Crystal record: Pb4P2IBr (P2/m)

This crystal was derived from Sr4P2ClBr (P2/m; itself a constructed crystal) by replacing Sr by Ba, then replacing Cl by I, then replacing Ba by Pb.

The geometry is from r2SCAN (our DFT code, 500 eV cutoff) under symmetry constraints. Values from the hybrid HSE06 (our DFT code) and PBEsol (GPAW) follow a separate relaxation.

Computing times, on virtual CPUs of a shared AMD EPYC server
Method | k-points | One run
r2SCAN (our DFT code) | 3×5×3 | 36 s on 1 CPU
r2SCAN (VASP) | 3×5×3 | not given
PBEsol (GPAW) | 3×5×3 | not given
MN15-L (VASP) | 3×5×3 | not given
LAK (VASP) | 3×5×3 | not given
LC-ωPBE (our DFT code) | 2×4×2 | 66 s on 1 CPU
HSE06 (our DFT code) | 2×4×2 | 48 s on 1 CPU
One run is the wall time to compute the 8-atom cell from scratch, at fixed geometry with those k-points, plus any analysis of its bands, orbitals and charges, which differs between methods. Semilocal runs correct the energies, forces and stresses of LC-ωPBE (our DFT code) and HSE06 (our DFT code) for a coarse k-mesh, and a single run's time leaves them out.

The formation energy's elemental references include the Br2 molecule, the I2 molecule and orthorhombic P.

The crystal is monoclinic (P2/m). Its primitive cell in JSON:
{"lattice_angstrom": [[7.4022, 0.0, -0.0211], [0.0, 4.3126, 0.0], [-2.4927, 0.0, 7.7338]], "species": ["P", "P", "I", "Br", "Pb", "Pb", "Pb", "Pb"], "fractional": [[0.0, 0.0, 0.0], [0.5, 0.5, 0.0], [0.5, 0.0, 0.5], [0.0, 0.5, 0.5], [0.2639, 0.0, 0.8013], [0.7361, 0.0, 0.1987], [0.2292, 0.5, 0.1961], [0.7708, 0.5, 0.8039]]}

Property | r2SCAN | HSE06 | PBEsol
Formation energy (eV/atom) | −0.453 | −0.354 | −0.360
Volume per atom (Å³) | 30.83 | 30.76 | 29.40
Bulk modulus (GPa) | n/a | n/a | 44
Shear modulus (GPa) | n/a | n/a | 22
Debye temperature from elasticity (K) | n/a | n/a | 181

It has no band gap in r2SCAN. It has none in HSE06 either. LC-ωPBE typically makes a semiconductor's gap 4.5 eV too wide. The hybrid LC-ωPBE in our DFT code disagrees on the band gap, giving 3.35 eV. LAK in the program VASP disagrees on the volume per atom, giving 33.01 Å³.

At 0 K, r2SCAN finds no imaginary vibration at the zone centre.